Relaxed structures from a DFT study of interstitial H in a stack of amorphous Ta2O5 between TiN(001) electrodes

They can include metastable forms and reference structures, such as a clean host or a free molecule. Learned potentials proposed many of the starting structures, and made any amorphous part.

A periodic cell (HN65O100Ta40Ti65), relaxed in r2SCAN:
271
Lattice="10.79 0 0 0 10.79 0 -0.1678 -0.109 26.7477" pbc="T T T"
Ti 10.071 0.862 0.025
N 1.383 1.347 0.003
N 3.04 3.812 0.01
Ti 5.099 4.249 0.026
N 0.553 5.482 0.035
Ti 6.669 6.654 0.045
Ti 0.123 7.553 0.046
Ti 8.44 9.279 0.02
Ti 5.941 0.06 0.072
N 8.013 0.491 0.055
Ti 7.617 2.573 0.062
N 7.179 4.66 0.052
N 4.687 6.296 0.069
Ti 4.233 8.412 0.082
Ti 1.759 10.126 0.071
N 3.848 10.472 0.112
Ti 9.665 3.024 2.015
Ti 8.844 7.116 2.003
Ti 6.321 8.817 2.041
N 5.935 0.09 2.145
N 10.081 0.925 2.101
Ti 1.374 1.344 2.138
N 3.441 1.755 2.097
Ti 5.525 2.147 2.099
N 7.59 2.575 2.122
N 0.957 3.416 2.073
Ti 3.023 3.818 2.133
N 5.106 4.232 2.108
Ti 7.184 4.646 2.129
N 9.254 5.071 2.093
Ti 0.537 5.487 2.103
N 2.613 5.891 2.089
Ti 4.679 6.297 2.138
N 6.756 6.729 2.077
N 0.125 7.563 2.107
Ti 2.197 7.971 2.084
N 4.262 8.391 2.143
N 8.419 9.211 2.067
Ti 10.488 9.638 2.101
N 1.771 10.058 2.118
Ti 8.014 0.507 2.151
Ti 3.844 10.488 2.156
N 8.005 0.503 4.236
Ti 10.078 0.917 4.23
N 1.361 1.339 4.219
N 5.515 2.162 4.233
Ti 7.598 2.579 4.208
N 9.663 3.001 4.185
Ti 0.933 3.404 4.212
N 3.019 3.826 4.21
Ti 5.098 4.241 4.228
N 7.176 4.658 4.206
N 0.527 5.493 4.228
Ti 2.604 5.905 4.223
N 4.683 6.322 4.218
Ti 6.756 6.747 4.196
N 8.833 7.146 4.182
Ti 0.097 7.576 4.178
N 2.188 7.981 4.207
Ti 4.287 8.394 4.236
N 6.349 8.805 4.218
Ti 8.417 9.214 4.189
Ti 1.762 10.054 4.2
Ti 5.936 0.083 4.258
Ti 3.444 1.759 4.256
Ti 9.249 5.075 4.255
N 10.485 9.635 4.252
N 3.852 10.47 4.266
Ti 8.004 0.496 6.325
Ti 1.356 1.339 6.299
N 7.596 2.583 6.342
Ti 9.65 3.009 6.327
N 0.929 3.418 6.341
Ti 2.992 3.83 6.291
N 5.087 4.254 6.319
Ti 7.187 4.665 6.282
N 9.238 5.081 6.338
Ti 0.497 5.508 6.337
N 2.596 5.913 6.303
Ti 4.688 6.35 6.31
N 6.755 6.741 6.348
Ti 8.812 7.151 6.335
N 0.107 7.563 6.325
Ti 2.191 7.988 6.319
N 1.771 10.056 6.319
N 5.936 0.082 6.368
N 10.076 0.921 6.364
N 3.431 1.762 6.353
Ti 5.529 2.157 6.369
N 4.274 8.395 6.381
Ti 6.359 8.816 6.363
N 8.415 9.217 6.371
Ti 10.492 9.608 6.44
Ti 3.856 10.461 6.382
Ti 5.08 4.352 8.35
N 7.16 4.657 8.323
Ti 2.615 5.904 8.324
N 2.19 7.998 8.343
Ti 6.076 0.046 8.441
N 1.357 1.355 8.399
Ti 3.309 1.883 8.402
Ti 7.682 2.634 8.441
N 9.663 3 8.44
Ti 0.902 3.369 8.439
N 2.986 3.855 8.38
Ti 9.179 5.062 8.399
N 8.822 7.141 8.417
Ti 1.752 10.031 8.41
N 8.021 0.518 8.456
Ti 10.063 0.976 8.462
N 5.517 2.198 8.455
N 0.508 5.461 8.547
N 4.655 6.32 8.469
Ti 6.744 6.727 8.507
Ti 0.11 7.544 8.453
Ti 4.294 8.293 8.504
N 6.355 8.79 8.485
Ti 8.381 9.17 8.544
N 10.467 9.638 8.485
N 3.856 10.481 8.51
H 2.14 6.366 9.981
O 5.776 0.28 10.445
O 3.543 1.699 10.436
O 4.811 4.095 10.418
Ta 5.671 2.25 10.508
O 7.41 2.916 10.479
O 9.347 5.136 10.479
O 6.799 6.226 10.46
Ta 10.648 9.484 10.54
O 1.793 10.012 10.502
Ta 3.663 10.546 10.516
O 0.805 3.443 10.597
O 0.21 7.513 10.586
O 10.398 0.82 10.67
Ta 0.658 5.584 10.706
O 4.258 8.665 10.672
O 8.651 9.242 10.712
O 2.373 5.3 11.663
Ta 7.87 5.417 11.664
Ta 0.439 2.053 11.882
Ta 4.147 4.925 11.976
O 5.491 2.003 12.413
O 4.598 6.683 12.383
O 8.304 7.059 12.435
O 4.3 10.543 12.518
O 6.216 4.597 12.603
O -0.02 5.341 12.593
O 10.36 9.387 12.574
O 1.498 0.72 12.667
Ta 4.324 8.523 12.735
Ta 8.379 8.943 12.71
O 6.366 9.199 12.778
O 9.79 2.521 12.989
O 2.456 8.795 12.97
O 8.028 0.176 13.146
Ta 6.05 0.441 13.264
O 3.741 3.717 13.314
O 1.317 3.299 13.54
O 8.428 4.589 13.679
Ta 1.154 9.951 13.876
Ta 10.441 4.287 14.091
O 7.114 2.223 14.281
Ta 6.67 4.167 14.464
O 10.4 0.268 14.574
O 4.494 8.175 14.603
O 8.728 8.592 14.55
Ta 8.84 1.248 14.726
O 6.119 5.993 14.882
O 5.514 0.093 14.992
Ta 2.763 3.797 14.967
O 0.555 8.464 14.951
O 10.065 5.984 15.091
O 3.379 5.607 15.316
O 2.161 10.56 15.334
O 5.007 3.617 15.447
O 9.524 2.921 15.54
O 0.951 4.213 15.701
Ta 9.9 7.642 15.783
O 2.934 2.199 15.939
Ta 4.725 6.837 15.919
O 7.91 0.279 15.995
O 7.252 4.17 16.484
O 8.158 7.386 16.835
Ta 6.104 10.599 16.85
Ta 2.18 0.775 16.984
O 0.532 1.592 16.98
O 5.465 8.725 16.971
O 5.863 1.69 17.304
Ta 10.404 3.377 17.33
O 3.366 7.335 17.288
Ta 5.595 3.506 17.371
O 5.723 5.88 17.44
O -0.002 7.776 17.547
O 4.129 10.694 17.493
O 9.356 4.999 17.556
Ta 7.668 5.881 17.713
O 3.762 3.861 17.834
O 1.915 9.737 17.898
Ta 3.716 8.877 18.227
O 1.059 4.034 18.302
O 7.265 10.395 18.369
O 10.115 10.231 18.456
O 9.526 2.664 18.804
O 2.367 1.563 18.881
Ta 0.49 8.787 19.061
O 6.153 3.736 19.186
Ta 2.615 3.732 19.322
O 7.831 6.419 19.527
O 2.467 8.171 19.736
O 5.003 8.909 19.656
Ta 8.632 10.327 19.677
O 2.78 5.404 20.03
O 9.463 8.566 20.021
O 0.394 7.068 20.275
O 6.053 1.056 20.373
O 1.086 10.361 20.374
O 3.862 2.792 20.543
O 9.753 4.822 20.551
O 9.271 0.961 20.72
Ta 9.32 6.629 20.718
Ta 2.167 0.965 20.751
Ta 9.445 2.902 20.786
O 1.239 2.952 20.826
Ta 5.758 2.885 20.954
O 7.403 9.591 20.963
Ta 5.57 10.082 21.004
O 3.7 0.03 21.147
O 7.71 3.128 21.195
Ta 2.199 6.85 21.244
O 5.621 4.527 22.09
O 3.838 6.529 22.147
O 1.122 5.434 22.24
O 8.876 6.834 22.487
O 1.524 1.318 22.632
O 10.022 2.987 22.646
O 5.524 1.957 22.686
O 1.84 8.073 22.671
O 5.47 9.219 22.669
O 10.342 9.824 22.724
Ta 1.36 3.661 22.798
O 3.129 3.925 23.04
Ta 4.649 5.345 23.438
Ta 0.454 0.119 23.713
O 5.872 6.68 24.235
Ta 5.379 1.912 24.536
Ta 9.005 6.953 24.484
O 7.868 8.559 24.473
Ta 5.889 8.764 24.484
Ta 9.323 3.025 24.616
O 0.673 3.424 24.611
O 9.002 4.999 24.566
Ta 2.099 7.806 24.56
O 9.908 1.053 24.692
O 7.483 2.478 24.681
O 2.808 6.038 24.654
O 0.038 7.392 24.657
O 3.95 8.452 24.747
O 5.835 -0.035 24.763
O 3.562 1.6 24.772
O 5.098 3.944 24.754
O 1.593 9.81 24.76
N 8.659 7.041 26.598
N 6.142 8.663 26.63
Ti 3.233 1.618 26.667
N 5.376 2.031 26.73
N 9.516 2.897 26.655
Ti 0.874 3.346 26.699
Ti 9.068 4.97 26.708
Ti 2.514 5.726 26.744
N 2.022 7.861 26.694
N 10.308 9.532 26.733
